Relaxed structures: Fm-3m LuS(100) on Pnma SrSnO3(101)

5 cells of LuS(100) on 1 of SrSnO3(101), with [031] along [010]; the film is strained by −4.2% and −4.3% in the plane and +0.3% along its normal. The learned potential PET-MAD placed the film on the substrate, for up to three pairs of terminations. DFT then relaxed up to 6 Å on each side of the interface, with the rest of the substrate held and the rest of the film rigid, and the same atoms of each slab alone.

The interface (25 Lu, 60 O, 25 S, 20 Sn and 20 Sr atoms), relaxed in r2SCAN+rVV10:
150
Lattice="8.081 0 0 0 8.0872 0 0 0 46.08" pbc="T T F"
O 0.258 4.17 6.744
O 3.778 4.174 6.746
O 4.309 7.912 6.732
O 7.806 7.91 6.732
Sr 6.062 1.773 6.832
Sr 6.06 6.12 6.864
Sr 2.023 2.265 6.953
Sr 2.019 6.069 6.988
O 2.019 0.289 8.452
O 4.381 2.014 8.578
O 7.738 2.013 8.577
O 6.059 4.418 8.607
Sn 0.012 8.077 8.749
Sn 4.026 8.078 8.749
Sn 4.045 4.041 8.76
Sn 8.075 4.04 8.759
O 2.019 3.67 9.016
O 0.346 6.059 9.004
O 3.693 6.06 9.003
O 6.06 7.787 9.053
Sr 6.059 1.936 10.68
Sr 6.061 5.927 10.739
O 0.281 0.242 10.78
O 3.758 0.243 10.781
O 4.326 3.792 10.79
O 7.793 3.792 10.79
Sr 2.019 2.088 10.936
Sr 2.019 6.191 10.897
O 2.02 4.261 12.489
O 4.323 6.065 12.544
O 7.799 6.065 12.544
O 6.061 0.317 12.589
Sn 0 4.042 12.808
Sn 4.04 4.042 12.808
Sn 0 8.086 12.808
Sn 4.04 8.086 12.808
O 2.02 7.767 13.027
O 0.282 2.019 13.072
O 3.758 2.019 13.072
O 6.061 3.823 13.127
Sr 6.061 1.895 14.746
Sr 6.061 5.98 14.704
O 0.282 4.306 14.828
O 3.758 4.306 14.828
O 4.323 7.822 14.831
O 7.799 7.822 14.831
Sr 2.02 2.146 14.913
Sr 2.02 6.148 14.955
O 2.02 0.218 16.532
O 4.323 2.022 16.587
O 7.799 2.022 16.587
O 6.061 4.361 16.632
Sn 0 4.043 16.851
Sn 4.04 4.043 16.851
Sn 0 8.086 16.851
Sn 4.04 8.086 16.851
O 2.02 3.724 17.07
O 0.282 6.063 17.115
O 3.758 6.063 17.115
O 6.061 7.867 17.17
Sr 6.061 1.937 18.748
Sr 6.061 5.939 18.789
O 0.282 0.263 18.872
O 3.758 0.263 18.872
O 4.323 3.779 18.874
O 7.799 3.779 18.874
Sr 2.02 2.105 18.998
Sr 2.02 6.19 18.957
O 6.091 0.276 20.555
O 4.255 6.011 20.594
O 2.012 4.236 20.691
O 7.814 6.03 20.727
Sn 4.073 8.067 20.837
Sn 4.069 4.025 20.906
Sn 8.06 4.017 20.94
Sn 8.057 8.067 20.901
O 1.997 7.816 21.036
O 3.818 2.03 21.098
O 0.223 2.006 21.208
O 6.068 3.824 21.352
O 4.422 7.776 22.748
Sr 2.107 6.121 22.814
Sr 6.009 1.76 22.866
Sr 2.111 2.141 22.85
Sr 5.972 5.914 22.922
O 7.601 7.813 22.996
O 0.353 4.246 23.079
O 3.803 4.316 23.074
O 1.994 0.143 24.071
O 4.09 1.869 24.366
Sn 0.24 7.97 24.92
Sn 3.926 7.903 24.988
Sn 3.973 3.71 25.102
Sn 0.159 4.176 25.097
O 7.312 2.402 25.217
O 6.521 5.191 25.376
O 1.068 5.96 25.448
O 1.927 3.332 25.805
O 5.2 0.688 26.54
O 2.662 7.891 26.688
Lu 6.91 1.574 27.122
Lu 5.67 5.171 27.245
Lu 1.131 6.75 27.472
Lu 2.293 3.345 27.902
Lu 4.018 0.248 28.183
S 7.963 4.234 28.249
S 4.865 2.799 28.519
S 3.306 5.712 28.536
S 6.601 7.287 28.54
S 1.293 1.105 28.643
S 4.007 0.167 31.081
S 2.374 3.401 31.119
Lu 8.034 4.204 31.145
Lu 1.559 0.974 31.227
S 7.218 1.786 31.212
Lu 4.804 2.605 31.199
S 5.625 5.016 31.206
Lu 3.204 5.818 31.217
S 0.784 6.617 31.166
Lu 6.447 7.43 31.183
Lu 4.003 0.162 33.903
S 1.578 0.971 33.903
Lu 7.235 1.78 33.903
S 4.811 2.588 33.903
Lu 2.386 3.397 33.903
S 8.043 4.206 33.903
Lu 5.619 5.014 33.903
S 3.194 5.823 33.903
Lu 0.77 6.632 33.903
S 6.427 7.441 33.903
S 4.002 0.16 36.54
S 7.234 1.778 36.54
S 2.386 3.395 36.54
S 5.618 5.013 36.54
S 0.77 6.63 36.54
Lu 1.579 0.968 36.627
Lu 4.811 2.586 36.627
Lu 8.044 4.203 36.627
Lu 3.195 5.82 36.627
Lu 6.427 7.438 36.627
Lu 4.003 0.158 39.113
Lu 7.236 1.775 39.113
Lu 2.387 3.393 39.113
Lu 5.62 5.01 39.113
Lu 0.771 6.627 39.113
S 1.579 0.967 39.526
S 4.812 2.584 39.526
S 8.044 4.202 39.526
S 3.196 5.819 39.526
S 6.428 7.437 39.526

The strained slab of Fm-3m LuS(100) alone (25 Lu and 25 S atoms), relaxed in r2SCAN+rVV10:
50
Lattice="8.081 0 0 0 8.0872 0 0 0 25.6" pbc="T T F"
S 1.666 0.805 7.132
S 4.898 2.422 7.132
S 0.05 4.04 7.132
S 3.282 5.657 7.132
S 6.514 7.275 7.132
Lu 7.322 1.614 7.628
Lu 2.474 3.231 7.628
Lu 5.706 4.849 7.628
Lu 0.858 6.466 7.628
Lu 4.09 8.084 7.628
Lu 1.666 0.806 9.954
Lu 4.898 2.423 9.954
Lu 0.05 4.04 9.954
Lu 3.282 5.658 9.954
Lu 6.514 7.275 9.954
S 7.322 1.614 10.19
S 2.474 3.232 10.19
S 5.706 4.849 10.19
S 0.858 6.467 10.19
S 4.09 8.084 10.19
S 1.665 0.807 12.803
Lu 7.322 1.616 12.803
S 4.898 2.425 12.803
Lu 2.474 3.233 12.803
S 0.049 4.042 12.803
Lu 5.706 4.851 12.803
S 3.282 5.66 12.803
Lu 0.857 6.468 12.803
S 6.514 7.277 12.803
Lu 4.09 8.086 12.803
S 7.322 1.615 15.44
S 2.473 3.232 15.44
S 5.705 4.849 15.44
S 0.857 6.467 15.44
S 4.089 8.084 15.44
Lu 1.666 0.805 15.527
Lu 4.899 2.422 15.527
Lu 0.05 4.04 15.527
Lu 3.282 5.657 15.527
Lu 6.515 7.274 15.527
Lu 7.323 1.612 18.013
Lu 2.475 3.229 18.013
Lu 5.707 4.846 18.013
Lu 0.858 6.464 18.013
Lu 4.091 8.081 18.013
S 1.667 0.804 18.426
S 4.899 2.421 18.426
S 0.051 4.038 18.426
S 3.283 5.656 18.426
S 6.515 7.273 18.426
